Relaxed structures: Fm-3m K2O(110) on P42/mnm TiO2(110)

2 cells of K2O(110) on 3 of TiO2(110), with [001] along [1-10]; the film is strained by +2.5% and −0.9% in the plane and +0.2% along its normal. The learned potential PET-MAD placed the film on the substrate, for up to three pairs of terminations. DFT then relaxed up to 6 Å on each side of the interface, with the rest of the substrate held and the rest of the film rigid, and the same atoms of each slab alone.

The interface (36 K, 90 O and 36 Ti atoms), relaxed in r2SCAN+rVV10:
162
Lattice="0 6.4877 0 -8.8722 0 0 0 0 51.84" pbc="T T F"
O -8.862 6.484 6.676
O -5.905 6.484 6.676
O -2.947 6.484 6.676
Ti -7.375 0.003 7.738
Ti -4.418 0.003 7.738
Ti -1.461 0.003 7.738
O -7.389 2.026 7.804
O -4.431 2.026 7.804
O -1.474 2.026 7.804
O -7.388 4.46 7.81
O -4.43 4.46 7.81
O -1.473 4.46 7.81
Ti -8.869 3.245 8.132
Ti -5.911 3.245 8.132
Ti -2.954 3.245 8.132
O -5.915 0.003 9.215
O -2.957 0.003 9.215
O 0 0.003 9.215
O -5.915 3.242 9.929
O -2.957 3.242 9.929
O 0 3.242 9.929
Ti -8.861 6.487 11.067
Ti -5.903 6.487 11.067
Ti -2.946 6.487 11.067
O -7.394 1.298 11.176
O -4.436 1.298 11.176
O -1.479 1.298 11.176
O -7.394 5.187 11.175
O -4.437 5.187 11.175
O -1.48 5.187 11.175
Ti -7.394 3.243 11.287
Ti -4.437 3.243 11.287
Ti -1.479 3.243 11.287
O -5.915 3.244 12.463
O -2.957 3.244 12.463
O 0 3.244 12.463
O -5.915 0 13.167
O -2.957 0 13.167
O 0 0 13.167
Ti -7.394 0 14.437
Ti -4.436 0 14.437
Ti -1.479 0 14.437
O -7.394 1.974 14.437
O -4.436 1.974 14.437
O -1.479 1.974 14.437
Ti -5.915 3.244 14.437
Ti -2.957 3.244 14.437
Ti 0 3.244 14.437
O -7.394 4.514 14.437
O -4.436 4.514 14.437
O -1.479 4.514 14.437
O -5.915 0 15.707
O -2.957 0 15.707
O 0 0 15.707
O -5.915 3.244 16.411
O -2.957 3.244 16.411
O 0 3.244 16.411
Ti -5.915 0 17.681
Ti -2.957 0 17.681
Ti 0 0 17.681
O -7.394 1.27 17.681
O -4.436 1.27 17.681
O -1.479 1.27 17.681
Ti -7.394 3.244 17.681
Ti -4.436 3.244 17.681
Ti -1.479 3.244 17.681
O -7.394 5.218 17.681
O -4.436 5.218 17.681
O -1.479 5.218 17.681
O -5.915 3.244 18.951
O -2.957 3.244 18.951
O 0 3.244 18.951
O -5.915 0 19.655
O -2.957 0 19.655
O 0 0 19.655
Ti -4.436 6.485 20.746
O -7.396 1.968 20.933
O -4.436 1.96 20.944
O -1.476 1.968 20.933
O -7.396 4.521 20.933
O -4.436 4.53 20.943
O -1.476 4.521 20.933
Ti -1.394 0.002 20.959
Ti -5.918 3.24 20.989
Ti -2.958 3.245 20.987
Ti -0.002 3.245 20.958
Ti -7.478 6.485 20.957
O -5.923 0.001 22.196
O -2.948 0.001 22.198
O 0 0.001 22.175
O -5.948 3.246 22.901
O -2.923 3.246 22.902
O 0 3.246 22.935
Ti -5.924 0.003 23.967
Ti -2.945 0.003 23.97
O -4.436 1.224 24.304
Ti -7.415 3.247 24.287
Ti -4.434 3.247 24.281
Ti -1.456 3.247 24.284
O -4.436 5.269 24.305
O -7.339 1.231 24.482
O -1.53 1.23 24.484
O -7.339 5.262 24.482
O -1.53 5.263 24.484
Ti -8.869 0.003 24.902
O -5.883 3.246 25.422
O -2.988 3.247 25.423
O 0 3.246 25.48
O -8.865 0.003 26.634
K -6.434 1.572 27.195
K -2.396 1.577 27.195
K -6.432 4.924 27.193
K -2.397 4.918 27.194
O -4.413 0.004 27.766
K -8.851 1.673 29.34
K -8.85 4.819 29.339
O -6.727 3.246 29.478
O -2.1 3.246 29.482
K -4.412 1.681 29.64
K -4.413 4.814 29.64
O -8.848 0.001 31.591
K -6.667 1.616 31.695
K -2.158 1.615 31.697
K -6.667 4.873 31.696
K -2.158 4.873 31.696
O -4.413 0.001 31.808
K -8.848 1.623 33.93
K -4.412 1.623 33.93
O -6.63 3.245 33.93
O -2.194 3.245 33.93
K -8.848 4.867 33.93
K -4.412 4.867 33.93
O -8.848 0.001 36.172
O -4.412 0.001 36.172
K -6.63 1.623 36.172
K -2.194 1.623 36.172
K -6.63 4.867 36.172
K -2.194 4.867 36.172
K -8.848 1.623 38.415
K -4.412 1.623 38.415
O -6.63 3.245 38.415
O -2.194 3.245 38.415
K -8.848 4.867 38.415
K -4.412 4.867 38.415
O -8.848 0.001 40.657
O -4.412 0.001 40.657
K -6.63 1.623 40.657
K -2.194 1.623 40.657
K -6.63 4.867 40.657
K -2.194 4.867 40.657
K -8.851 1.637 42.877
K -4.415 1.637 42.877
K -8.847 4.85 42.873
K -4.411 4.85 42.873
O -6.634 3.244 43.012
O -2.198 3.244 43.012
O -8.851 6.485 44.902
O -4.415 6.485 44.902
K -6.63 1.512 45.199
K -2.194 1.512 45.199
K -6.626 4.984 45.2
K -2.19 4.984 45.2

The strained slab of Fm-3m K2O(110) alone (36 K and 18 O atoms), relaxed in r2SCAN+rVV10:
54
Lattice="0 6.4877 0 -8.8722 0 0 0 0 32" pbc="T T F"
K -6.628 1.513 6.982
K -2.192 1.513 6.982
K -6.622 4.983 6.985
K -2.186 4.983 6.985
O -8.845 6.485 7.293
O -4.409 6.485 7.293
O -6.628 3.243 9.169
O -2.192 3.243 9.169
K -8.845 1.637 9.309
K -4.409 1.637 9.309
K -8.842 4.848 9.313
K -4.406 4.848 9.313
K -6.626 1.616 11.51
K -2.189 1.616 11.51
K -6.624 4.866 11.511
K -2.188 4.866 11.511
O -8.844 6.485 11.57
O -4.408 6.485 11.57
K -8.842 1.618 13.748
K -4.406 1.618 13.748
O -6.624 3.24 13.748
O -2.188 3.24 13.748
K -8.842 4.862 13.748
K -4.406 4.862 13.748
K -6.624 1.618 15.99
K -2.188 1.618 15.99
K -6.624 4.862 15.99
K -2.188 4.862 15.99
O -8.842 6.484 15.99
O -4.406 6.484 15.99
K -8.842 1.618 18.232
K -4.406 1.618 18.232
O -6.624 3.24 18.232
O -2.188 3.24 18.232
K -8.842 4.862 18.232
K -4.406 4.862 18.232
K -6.624 1.618 20.474
K -2.188 1.618 20.474
K -6.624 4.862 20.474
K -2.188 4.862 20.474
O -8.842 6.484 20.474
O -4.406 6.484 20.474
K -8.845 1.632 22.695
K -4.409 1.632 22.695
K -8.841 4.845 22.69
K -4.405 4.845 22.69
O -6.628 3.239 22.83
O -2.192 3.239 22.83
O -8.845 6.48 24.72
O -4.409 6.48 24.72
K -6.624 1.507 25.017
K -2.188 1.507 25.017
K -6.62 4.979 25.018
K -2.184 4.979 25.018
